Relaxed surfaces of Ni6W2V2O17 (R32)

Miller indices refer to the conventional cell with roughly a = 5.0 Å, c = 42.0 Å. A slab's termination, or an adsorbate's site, needn't be the most stable one. Unless it was free, the lattice is the bulk crystal's, which may come from another functional.

A (0001) slab (6 Ni, 17 O, 2 V and 2 W atoms, net moment 4 μB), relaxed in r2SCAN+rVV10+U:
27
Lattice="5.1003 0 0 -2.5501 4.417 0 0 0 28.4664" pbc="T T F"
O 0 0 7.384
V 0 0 8.955
O 0.787 1.45 9.639
O -1.688 3.011 9.639
O 0.901 4.373 9.639
Ni 2.55 1.472 10.378
Ni 0 2.945 10.602
O 1.661 0.078 11.999
O 4.203 1.4 11.999
O 1.787 2.94 11.999
W 0 0 12.712
Ni 2.55 1.472 13.347
O 3.651 0 14.233
O 0.725 1.255 14.233
O -1.825 3.162 14.233
Ni 0 2.945 15.12
W 0 0 15.755
O -0.763 1.477 16.468
O 1.652 3.017 16.468
O -0.889 4.339 16.468
Ni 2.55 1.472 17.865
Ni 0 2.945 18.088
O 3.451 0.044 18.827
O 0.862 1.406 18.827
O 3.337 2.967 18.827
V 0 0 19.511
O 0 0 21.083

A (0001) slab (12 Ni, 34 O, 4 V and 4 W atoms, net moment 8 μB), relaxed in r2SCAN+rVV10+U with the first 32 atoms held:
54
Lattice="5.1003 0 0 -2.5501 4.417 0 0 0 42.1979" pbc="T T F"
Ni 2.55 1.472 13.337
O 3.65 0 14.233
O 0.725 1.256 14.233
O -1.825 3.161 14.233
Ni 0 2.945 15.129
W 0 0 15.753
O -0.772 1.475 16.462
O 1.658 3.011 16.462
O -0.887 4.348 16.462
Ni 2.55 1.472 17.794
Ni 0 2.945 18.198
O 3.471 0.08 18.808
O 0.884 1.371 18.808
O 3.295 2.966 18.808
V 0 0 19.508
O 0 0 21.096
O 0 2.945 21.101
V 0 2.945 22.69
O 0.884 1.574 23.39
O -1.629 2.864 23.39
O 0.745 4.396 23.39
Ni 0 0 24
Ni 2.55 1.472 24.404
O -0.772 1.469 25.736
O 1.663 3.014 25.736
O -0.892 4.351 25.736
W 0 2.945 26.445
Ni 0 0 27.069
O 0.725 1.689 27.965
O -1.45 2.945 27.965
O 0.725 4.201 27.965
Ni 2.55 1.472 28.861
O 0 0 7.379
V 0 0 8.95
O 0.789 1.45 9.632
O -1.689 3.009 9.632
O 0.9 4.375 9.632
Ni 2.55 1.472 10.379
Ni 0 2.945 10.591
O 1.66 0.079 11.995
O 4.202 1.398 11.995
O 1.788 2.94 11.995
W 0 0 12.712
W 0 2.945 29.486
O 1.788 0.004 30.203
O 4.202 1.547 30.203
O 1.66 2.866 30.203
Ni 0 0 31.607
Ni 2.55 1.472 31.819
O 0.789 1.494 32.566
O -1.65 2.987 32.566
O 0.861 4.353 32.566
V 0 2.945 33.248
O 0 2.945 34.819
